Relaxed structures from a DFT study of TiBr4 adsorbed on Ir(111), with a quarter layer of O in fcc hollows (2×2)

They can include metastable forms and reference structures, such as a clean host or a free molecule. Learned potentials proposed many of the starting structures, and made any amorphous part.

A slab (Br4Ir64O4Ti), relaxed in r2SCAN+rVV10 with the first 32 atoms held:
73
Lattice="10.8437 0 0 -5.4218 9.3909 0 0 0 29" pbc="T T F"
Ir 0 1.565 5
Ir 2.711 1.565 5
Ir 5.422 1.565 5
Ir 8.133 1.565 5
Ir -1.355 3.913 5
Ir 1.355 3.913 5
Ir 4.066 3.913 5
Ir 6.777 3.913 5
Ir -2.711 6.261 5
Ir 0 6.261 5
Ir 2.711 6.261 5
Ir 5.422 6.261 5
Ir -4.066 8.608 5
Ir -1.355 8.608 5
Ir 1.355 8.608 5
Ir 4.066 8.608 5
Ir 1.355 0.783 7.213
Ir 4.066 0.783 7.213
Ir 6.777 0.783 7.213
Ir 9.488 0.783 7.213
Ir 0 3.13 7.213
Ir 2.711 3.13 7.213
Ir 5.422 3.13 7.213
Ir 8.133 3.13 7.213
Ir -1.355 5.478 7.213
Ir 1.355 5.478 7.213
Ir 4.066 5.478 7.213
Ir 6.777 5.478 7.213
Ir -2.711 7.826 7.213
Ir 0 7.826 7.213
Ir 2.711 7.826 7.213
Ir 5.422 7.826 7.213
Ir 8.141 0.002 9.427
Ir 10.836 -0.001 9.425
Ir 4.065 2.343 9.371
Ir 6.789 2.348 9.412
Ir 1.362 2.351 9.406
Ir -2.695 4.681 9.396
Ir -0.008 4.682 9.396
Ir 2.714 4.694 9.362
Ir 5.43 4.694 9.366
Ir -1.351 7.036 9.395
Ir 1.359 7.045 9.37
Ir 4.068 7.036 9.412
Ir -4.063 7.052 9.377
Ir -2.715 9.385 9.371
Ir 0.011 9.386 9.371
Ir -1.341 2.34 9.482
Ir 1.352 8.595 11.545
Ir 0.05 1.561 11.635
Ir 2.727 1.599 11.586
Ir 5.427 1.592 11.589
Ir 8.077 1.56 11.605
Ir -1.349 3.911 11.642
Ir 1.394 3.907 11.589
Ir 4.07 3.916 11.552
Ir 6.736 3.896 11.598
Ir 2.739 6.245 11.597
Ir -2.668 6.303 11.625
Ir -0.049 6.3 11.628
Ir 5.395 6.256 11.603
Ir -1.355 8.548 11.629
Ir -4.073 8.598 11.553
Ir 4.058 8.569 11.621
O 4.09 0.755 12.864
O 1.345 5.496 12.872
O 6.787 5.489 12.868
O 7.724 1.55 13.594
Br 0.944 1.386 14.056
Br -1.344 4.062 14.168
Br 3.921 8.32 14.15
Ti 9.222 1.514 14.409
Br 8.882 1.5 16.733

A slab (Br4Ir64O4Ti), relaxed in r2SCAN+rVV10 with the first 32 atoms held:
73
Lattice="10.8437 0 0 -5.4218 9.3909 0 0 0 29" pbc="T T F"
Ir 0 1.565 5
Ir 2.711 1.565 5
Ir 5.422 1.565 5
Ir 8.133 1.565 5
Ir -1.355 3.913 5
Ir 1.355 3.913 5
Ir 4.066 3.913 5
Ir 6.777 3.913 5
Ir -2.711 6.261 5
Ir 0 6.261 5
Ir 2.711 6.261 5
Ir 5.422 6.261 5
Ir -4.066 8.608 5
Ir -1.355 8.608 5
Ir 1.355 8.608 5
Ir 4.066 8.608 5
Ir 1.355 0.783 7.213
Ir 4.066 0.783 7.213
Ir 6.777 0.783 7.213
Ir 9.488 0.783 7.213
Ir 0 3.13 7.213
Ir 2.711 3.13 7.213
Ir 5.422 3.13 7.213
Ir 8.133 3.13 7.213
Ir -1.355 5.478 7.213
Ir 1.355 5.478 7.213
Ir 4.066 5.478 7.213
Ir 6.777 5.478 7.213
Ir -2.711 7.826 7.213
Ir 0 7.826 7.213
Ir 2.711 7.826 7.213
Ir 5.422 7.826 7.213
Ir 0.008 0.001 9.367
Ir 2.713 0.004 9.367
Ir 6.785 2.337 9.394
Ir -1.352 2.357 9.399
Ir 1.351 2.353 9.425
Ir 4.069 2.366 9.412
Ir -2.701 4.686 9.389
Ir -0.009 4.687 9.435
Ir 2.71 4.683 9.4
Ir 5.43 4.686 9.377
Ir 1.374 7.03 9.408
Ir 6.763 7.028 9.411
Ir -1.369 7.051 9.373
Ir 4.077 7.051 9.4
Ir 0.013 9.379 9.393
Ir 2.697 9.379 9.397
Ir 2.708 6.28 11.541
Ir 0.037 1.546 11.618
Ir 2.676 1.565 11.621
Ir 5.469 1.586 11.632
Ir 8.086 1.571 11.62
Ir 6.777 3.813 11.612
Ir -1.361 3.908 11.649
Ir 1.358 3.885 11.617
Ir 4.062 3.898 11.575
Ir -2.633 6.33 11.612
Ir -0.026 6.281 11.563
Ir -4.057 8.622 11.558
Ir -1.378 8.571 11.606
Ir 1.349 8.57 11.635
Ir 4.084 8.616 11.596
Ir 5.418 6.341 11.656
O 6.857 5.442 12.789
O 4.08 0.78 12.865
O 9.473 0.793 12.89
O 1.416 4.054 13.65
Br 4 5.455 13.661
Ti 0.387 5.372 14.012
Br 1.211 8.058 14.088
Br -1.641 3.917 14.164
Br 0.527 5.668 16.39

A slab (Br4Ir64O4Ti), relaxed in r2SCAN+rVV10 with the first 32 atoms held:
73
Lattice="10.8437 0 0 -5.4218 9.3909 0 0 0 29" pbc="T T F"
Ir 0 1.565 5
Ir 2.711 1.565 5
Ir 5.422 1.565 5
Ir 8.133 1.565 5
Ir -1.355 3.913 5
Ir 1.355 3.913 5
Ir 4.066 3.913 5
Ir 6.777 3.913 5
Ir -2.711 6.261 5
Ir 0 6.261 5
Ir 2.711 6.261 5
Ir 5.422 6.261 5
Ir -4.066 8.608 5
Ir -1.355 8.608 5
Ir 1.355 8.608 5
Ir 4.066 8.608 5
Ir 1.355 0.783 7.213
Ir 4.066 0.783 7.213
Ir 6.777 0.783 7.213
Ir 9.488 0.783 7.213
Ir 0 3.13 7.213
Ir 2.711 3.13 7.213
Ir 5.422 3.13 7.213
Ir 8.133 3.13 7.213
Ir -1.355 5.478 7.213
Ir 1.355 5.478 7.213
Ir 4.066 5.478 7.213
Ir 6.777 5.478 7.213
Ir -2.711 7.826 7.213
Ir 0 7.826 7.213
Ir 2.711 7.826 7.213
Ir 5.422 7.826 7.213
Ir 8.129 0.004 9.405
Ir 4.078 2.345 9.366
Ir 6.79 2.349 9.427
Ir -1.351 2.36 9.442
Ir 1.379 2.356 9.368
Ir -2.697 4.689 9.397
Ir -0.004 4.693 9.393
Ir 2.714 4.713 9.405
Ir 5.428 4.689 9.369
Ir -1.363 7.044 9.39
Ir 1.349 7.041 9.377
Ir 4.073 7.03 9.398
Ir -4.064 7.061 9.401
Ir -2.72 9.388 9.395
Ir 0.023 9.379 9.404
Ir 5.407 9.385 9.407
Ir 4.085 8.598 11.544
Ir 0.035 1.585 11.573
Ir 2.69 1.6 11.602
Ir 5.438 1.597 11.613
Ir 8.114 1.574 11.612
Ir 1.388 3.817 11.609
Ir -1.347 3.922 11.641
Ir 4.08 3.896 11.564
Ir 6.747 3.884 11.621
Ir 5.421 6.245 11.589
Ir -2.685 6.304 11.624
Ir -0.09 6.313 11.614
Ir -4.091 8.64 11.634
Ir -1.358 8.558 11.63
Ir 1.346 8.616 11.575
Ir 2.787 6.214 11.651
O 1.284 5.429 12.79
O 4.06 0.771 12.865
O 6.795 5.489 12.885
O 8.207 1.447 13.646
Br 2.729 7.893 13.657
Ti 9.862 1.681 14.012
Br -4.481 9.02 14.082
Br -1.219 4.163 14.162
Br -0.801 1.394 16.389

A slab (Br4Ir64O4Ti), relaxed in r2SCAN+rVV10 with the first 32 atoms held:
73
Lattice="10.8437 0 0 -5.4218 9.3909 0 0 0 29" pbc="T T F"
Ir 0 1.565 5
Ir 2.711 1.565 5
Ir 5.422 1.565 5
Ir 8.133 1.565 5
Ir -1.355 3.913 5
Ir 1.355 3.913 5
Ir 4.066 3.913 5
Ir 6.777 3.913 5
Ir -2.711 6.261 5
Ir 0 6.261 5
Ir 2.711 6.261 5
Ir 5.422 6.261 5
Ir -4.066 8.608 5
Ir -1.355 8.608 5
Ir 1.355 8.608 5
Ir 4.066 8.608 5
Ir 1.355 0.783 7.213
Ir 4.066 0.783 7.213
Ir 6.777 0.783 7.213
Ir 9.488 0.783 7.213
Ir 0 3.13 7.213
Ir 2.711 3.13 7.213
Ir 5.422 3.13 7.213
Ir 8.133 3.13 7.213
Ir -1.355 5.478 7.213
Ir 1.355 5.478 7.213
Ir 4.066 5.478 7.213
Ir 6.777 5.478 7.213
Ir -2.711 7.826 7.213
Ir 0 7.826 7.213
Ir 2.711 7.826 7.213
Ir 5.422 7.826 7.213
Ir 4.091 2.336 9.434
Ir -1.341 2.36 9.366
Ir 1.361 2.354 9.43
Ir 6.799 2.351 9.421
Ir -2.699 4.698 9.38
Ir -0.004 4.691 9.399
Ir 2.723 4.694 9.367
Ir 5.431 4.696 9.374
Ir -1.343 7.043 9.417
Ir 1.357 7.043 9.392
Ir -4.061 7.054 9.394
Ir 4.071 7.054 9.426
Ir -5.414 9.377 9.396
Ir -2.701 9.389 9.385
Ir 2.694 9.374 9.383
Ir 5.431 0.002 9.451
Ir 0.036 1.601 11.535
Ir 8.177 1.555 11.517
Ir 2.727 1.589 11.595
Ir 5.479 1.619 11.635
Ir -1.355 3.884 11.646
Ir 1.377 3.897 11.625
Ir 4.072 3.906 11.554
Ir 6.771 3.944 11.57
Ir 2.764 6.242 11.621
Ir -2.67 6.258 11.611
Ir -0.039 6.25 11.612
Ir -4.066 8.633 11.578
Ir -1.371 8.584 11.58
Ir 1.342 8.583 11.629
Ir 4.047 8.581 11.613
Ir 5.373 6.3 11.651
O 1.364 5.471 12.885
O 6.765 5.516 12.882
O 9.161 0.683 13.111
O 5.969 1.831 13.591
Br 2.743 0.022 13.684
Ti 7.568 1.342 14.135
Br -1.7 3.626 14.115
Br 1.384 8.31 14.149
Br 7.716 1.505 16.503

A slab (Br4Ir64O4Ti), relaxed in rev-vdW-DF2 with the first 32 atoms held:
73
Lattice="10.9141 0 0 -5.4571 9.4519 0 0 0 29.1885" pbc="T T F"
Ir 0 1.575 5.033
Ir 2.729 1.575 5.033
Ir 5.457 1.575 5.033
Ir 8.186 1.575 5.033
Ir -1.364 3.938 5.033
Ir 1.364 3.938 5.033
Ir 4.092 3.938 5.033
Ir 6.821 3.938 5.033
Ir -2.729 6.302 5.033
Ir 0 6.302 5.033
Ir 2.729 6.302 5.033
Ir 5.457 6.302 5.033
Ir -4.092 8.664 5.033
Ir -1.364 8.664 5.033
Ir 1.364 8.664 5.033
Ir 4.092 8.664 5.033
Ir 1.364 0.788 7.26
Ir 4.092 0.788 7.26
Ir 6.821 0.788 7.26
Ir 9.55 0.788 7.26
Ir 0 3.15 7.26
Ir 2.729 3.15 7.26
Ir 5.457 3.15 7.26
Ir 8.186 3.15 7.26
Ir -1.364 5.514 7.26
Ir 1.364 5.514 7.26
Ir 4.092 5.514 7.26
Ir 6.821 5.514 7.26
Ir -2.729 7.877 7.26
Ir 0 7.877 7.26
Ir 2.729 7.877 7.26
Ir 5.457 7.877 7.26
Ir 4.092 2.359 9.432
Ir 2.731 4.725 9.425
Ir 5.465 4.725 9.429
Ir -4.09 7.097 9.438
Ir 1.367 7.091 9.431
Ir -2.733 9.447 9.433
Ir 0.009 9.447 9.432
Ir 8.194 0.004 9.487
Ir 10.905 0.001 9.485
Ir -1.352 2.355 9.542
Ir 1.371 2.366 9.472
Ir 6.832 2.363 9.477
Ir -2.713 4.712 9.457
Ir -0.009 4.713 9.458
Ir -1.36 7.082 9.461
Ir 4.095 7.082 9.477
Ir 4.096 3.942 11.627
Ir -4.099 8.655 11.627
Ir 1.361 8.651 11.618
Ir 0.048 1.571 11.711
Ir 2.746 1.606 11.659
Ir 5.459 1.6 11.662
Ir 8.13 1.57 11.682
Ir -1.359 3.937 11.715
Ir 1.402 3.933 11.663
Ir 6.779 3.924 11.67
Ir -2.69 6.343 11.697
Ir -0.045 6.339 11.7
Ir 2.753 6.287 11.671
Ir 5.433 6.297 11.677
Ir -1.364 8.608 11.702
Ir 4.086 8.626 11.696
O 4.117 0.759 12.955
O 1.353 5.53 12.962
O 6.832 5.524 12.959
O 7.784 1.561 13.679
Br 0.946 1.402 14.147
Br 3.958 8.383 14.241
Br -1.347 4.082 14.255
Ti 9.29 1.522 14.503
Br 8.948 1.512 16.834

A slab (Br4Ir64O4Ti), relaxed in vdW-DF2 with the first 32 atoms held:
73
Lattice="11.2731 0 0 -5.6365 9.7628 0 0 0 30.1484" pbc="T T F"
Ir 0 1.627 5.198
Ir 2.818 1.627 5.198
Ir 5.637 1.627 5.198
Ir 8.455 1.627 5.198
Ir -1.409 4.068 5.198
Ir 1.409 4.068 5.198
Ir 4.227 4.068 5.198
Ir 7.045 4.068 5.198
Ir -2.818 6.509 5.198
Ir 0 6.509 5.198
Ir 2.818 6.509 5.198
Ir 5.637 6.509 5.198
Ir -4.227 8.949 5.198
Ir -1.409 8.949 5.198
Ir 1.409 8.949 5.198
Ir 4.227 8.949 5.198
Ir 1.409 0.814 7.499
Ir 4.227 0.814 7.499
Ir 7.045 0.814 7.499
Ir 9.864 0.814 7.499
Ir 0 3.254 7.499
Ir 2.818 3.254 7.499
Ir 5.637 3.254 7.499
Ir 8.455 3.254 7.499
Ir -1.409 5.695 7.499
Ir 1.409 5.695 7.499
Ir 4.227 5.695 7.499
Ir 7.045 5.695 7.499
Ir -2.818 8.136 7.499
Ir 0 8.136 7.499
Ir 2.818 8.136 7.499
Ir 5.637 8.136 7.499
Ir 4.229 2.438 9.725
Ir 2.82 4.88 9.725
Ir 5.646 4.88 9.731
Ir -4.226 7.326 9.737
Ir 1.409 7.323 9.734
Ir -2.825 9.759 9.733
Ir 0.01 9.758 9.733
Ir 8.46 0.006 9.788
Ir 1.412 2.449 9.772
Ir 7.053 2.443 9.781
Ir -2.804 4.869 9.761
Ir -0.012 4.87 9.768
Ir -1.409 7.317 9.766
Ir 4.225 7.314 9.779
Ir 5.624 9.762 9.788
Ir -1.402 2.437 9.855
Ir 2.804 1.683 12.05
Ir 4.23 4.07 12.001
Ir -4.242 8.944 11.993
Ir 1.407 8.937 11.988
Ir 0.067 1.623 12.077
Ir 8.399 1.626 12.057
Ir 5.662 1.677 12.062
Ir 1.459 4.01 12.065
Ir 6.99 4.001 12.069
Ir -1.402 4.067 12.104
Ir 2.89 6.513 12.074
Ir 5.551 6.536 12.083
Ir -2.739 6.586 12.105
Ir -0.097 6.585 12.108
Ir -1.414 8.868 12.114
Ir 4.217 8.911 12.086
O 4.236 0.795 13.304
O 1.383 5.718 13.273
O 7.054 5.716 13.263
O 8.142 1.62 14.122
Br 0.8 1.511 14.768
Br -1.469 4.226 14.782
Br 4.028 8.707 14.796
Ti 9.499 1.596 15.195
Br 8.836 1.619 17.49

A slab (Br4Ir64O4Ti), relaxed in rev-vdW-DF2 with the first 32 atoms held:
73
Lattice="10.9141 0 0 -5.4571 9.4519 0 0 0 29.1885" pbc="T T F"
Ir 0 1.575 5.033
Ir 2.729 1.575 5.033
Ir 5.457 1.575 5.033
Ir 8.186 1.575 5.033
Ir -1.364 3.938 5.033
Ir 1.364 3.938 5.033
Ir 4.092 3.938 5.033
Ir 6.821 3.938 5.033
Ir -2.729 6.302 5.033
Ir 0 6.302 5.033
Ir 2.729 6.302 5.033
Ir 5.457 6.302 5.033
Ir -4.092 8.664 5.033
Ir -1.364 8.664 5.033
Ir 1.364 8.664 5.033
Ir 4.092 8.664 5.033
Ir 1.364 0.788 7.26
Ir 4.092 0.788 7.26
Ir 6.821 0.788 7.26
Ir 9.55 0.788 7.26
Ir 0 3.15 7.26
Ir 2.729 3.15 7.26
Ir 5.457 3.15 7.26
Ir 8.186 3.15 7.26
Ir -1.364 5.514 7.26
Ir 1.364 5.514 7.26
Ir 4.092 5.514 7.26
Ir 6.821 5.514 7.26
Ir -2.729 7.877 7.26
Ir 0 7.877 7.26
Ir 2.729 7.877 7.26
Ir 5.457 7.877 7.26
Ir -1.353 2.374 9.432
Ir -2.717 4.727 9.443
Ir 2.74 4.727 9.428
Ir 5.465 4.728 9.436
Ir 2.71 9.437 9.446
Ir -2.72 9.451 9.445
Ir 5.465 0.003 9.509
Ir 1.376 2.373 9.479
Ir 4.119 2.351 9.49
Ir 6.842 2.366 9.487
Ir -0.006 4.721 9.46
Ir -4.089 7.101 9.454
Ir -1.354 7.088 9.479
Ir 1.364 7.089 9.453
Ir 4.096 7.101 9.493
Ir 5.462 9.439 9.458
Ir 0.046 1.614 11.598
Ir 8.232 1.559 11.596
Ir 4.098 3.932 11.627
Ir 6.812 3.971 11.643
Ir 2.743 1.603 11.667
Ir 5.508 1.626 11.71
Ir -1.365 3.905 11.719
Ir 1.385 3.921 11.696
Ir -2.692 6.299 11.685
Ir -0.04 6.286 11.683
Ir 2.778 6.281 11.693
Ir 5.41 6.339 11.724
Ir -1.381 8.639 11.652
Ir 1.343 8.635 11.701
Ir 4.068 8.639 11.692
Ir -4.099 8.69 11.651
O 1.372 5.503 12.971
O 6.809 5.553 12.971
O 9.143 0.651 13.23
O 5.98 1.82 13.669
Br 2.764 0.019 13.774
Ti 7.579 1.31 14.237
Br -1.739 3.626 14.198
Br 1.34 8.341 14.244
Br 7.722 1.515 16.609

A slab (Br4Ir64O4Ti), relaxed in vdW-DF2 with the first 32 atoms held:
73
Lattice="11.2731 0 0 -5.6365 9.7628 0 0 0 30.1484" pbc="T T F"
Ir 0 1.627 5.198
Ir 2.818 1.627 5.198
Ir 5.637 1.627 5.198
Ir 8.455 1.627 5.198
Ir -1.409 4.068 5.198
Ir 1.409 4.068 5.198
Ir 4.227 4.068 5.198
Ir 7.045 4.068 5.198
Ir -2.818 6.509 5.198
Ir 0 6.509 5.198
Ir 2.818 6.509 5.198
Ir 5.637 6.509 5.198
Ir -4.227 8.949 5.198
Ir -1.409 8.949 5.198
Ir 1.409 8.949 5.198
Ir 4.227 8.949 5.198
Ir 1.409 0.814 7.499
Ir 4.227 0.814 7.499
Ir 7.045 0.814 7.499
Ir 9.864 0.814 7.499
Ir 0 3.254 7.499
Ir 2.818 3.254 7.499
Ir 5.637 3.254 7.499
Ir 8.455 3.254 7.499
Ir -1.409 5.695 7.499
Ir 1.409 5.695 7.499
Ir 4.227 5.695 7.499
Ir 7.045 5.695 7.499
Ir -2.818 8.136 7.499
Ir 0 8.136 7.499
Ir 2.818 8.136 7.499
Ir 5.637 8.136 7.499
Ir 1.407 2.467 9.747
Ir 2.824 4.881 9.726
Ir 5.649 4.875 9.73
Ir -4.225 7.329 9.741
Ir 1.406 7.326 9.747
Ir -2.815 9.761 9.744
Ir 5.64 0.001 9.836
Ir 8.437 0.011 9.812
Ir 4.253 2.432 9.766
Ir 7.054 2.44 9.814
Ir 9.84 2.454 9.805
Ir -2.804 4.878 9.753
Ir -0.01 4.879 9.757
Ir -1.409 7.321 9.768
Ir 4.226 7.306 9.762
Ir -5.622 9.757 9.767
Ir 0.036 1.646 11.991
Ir 2.789 1.68 11.98
Ir 4.226 4.056 11.991
Ir 7.017 4.075 12.047
Ir -2.776 6.498 12.045
Ir -1.435 8.934 12.032
Ir 4.249 8.906 11.999
Ir 8.49 1.623 12.073
Ir 5.609 1.667 12.075
Ir -1.384 4.046 12.118
Ir 1.445 3.992 12.078
Ir -0.095 6.541 12.059
Ir 2.93 6.532 12.088
Ir 5.565 6.552 12.114
Ir 1.413 8.927 12.094
Ir -4.254 9.019 12.052
O 1.423 5.712 13.239
O 7.022 5.734 13.329
O 8.474 1.605 14.116
O 5.567 1.762 14.129
Br -2.811 9.092 14.339
Br -1.3 4.324 14.628
Br 1.326 8.505 14.844
Ti 7.007 1.268 15.068
Br 7.058 2.095 17.331

A slab (Ir64O4), relaxed in vdW-DF2 with the first 32 atoms held:
68
Lattice="11.2731 0 0 -5.6365 9.7628 0 0 0 30.1484" pbc="T T F"
Ir 0 1.627 5.198
Ir 2.818 1.627 5.198
Ir 5.637 1.627 5.198
Ir 8.455 1.627 5.198
Ir -1.409 4.068 5.198
Ir 1.409 4.068 5.198
Ir 4.227 4.068 5.198
Ir 7.045 4.068 5.198
Ir -2.818 6.509 5.198
Ir 0 6.509 5.198
Ir 2.818 6.509 5.198
Ir 5.637 6.509 5.198
Ir -4.227 8.949 5.198
Ir -1.409 8.949 5.198
Ir 1.409 8.949 5.198
Ir 4.227 8.949 5.198
Ir 1.409 0.814 7.499
Ir 4.227 0.814 7.499
Ir 7.045 0.814 7.499
Ir 9.864 0.814 7.499
Ir 0 3.254 7.499
Ir 2.818 3.254 7.499
Ir 5.637 3.254 7.499
Ir 8.455 3.254 7.499
Ir -1.409 5.695 7.499
Ir 1.409 5.695 7.499
Ir 4.227 5.695 7.499
Ir 7.045 5.695 7.499
Ir -2.818 8.136 7.499
Ir 0 8.136 7.499
Ir 2.818 8.136 7.499
Ir 5.637 8.136 7.499
Ir 4.245 2.439 9.74
Ir -2.812 4.877 9.745
Ir 0.001 4.874 9.742
Ir 2.823 4.878 9.736
Ir 5.647 4.867 9.74
Ir -4.223 7.32 9.743
Ir 1.416 7.324 9.742
Ir -5.633 9.761 9.738
Ir -2.815 9.759 9.743
Ir 0.007 9.759 9.745
Ir 8.446 0.043 9.798
Ir 7.065 2.429 9.814
Ir 9.822 2.426 9.797
Ir 1.423 2.454 9.767
Ir -1.408 7.321 9.777
Ir 4.223 7.303 9.768
Ir 0.058 1.631 11.996
Ir -1.391 4.07 12.003
Ir 4.221 4.071 12.011
Ir 1.416 8.929 12.002
Ir 4.254 8.895 11.996
Ir -4.272 8.975 12.009
Ir 2.726 1.674 12.119
Ir 5.675 1.687 12.089
Ir 1.422 3.97 12.101
Ir 7.012 4.003 12.09
Ir 2.909 6.545 12.101
Ir -2.74 6.564 12.121
Ir -0.109 6.569 12.125
Ir 5.55 6.563 12.119
Ir -1.417 8.852 12.121
Ir 8.464 1.623 12.191
O 4.215 0.797 13.283
O 1.393 5.704 13.26
O 7.053 5.713 13.284
O 8.588 1.528 13.986
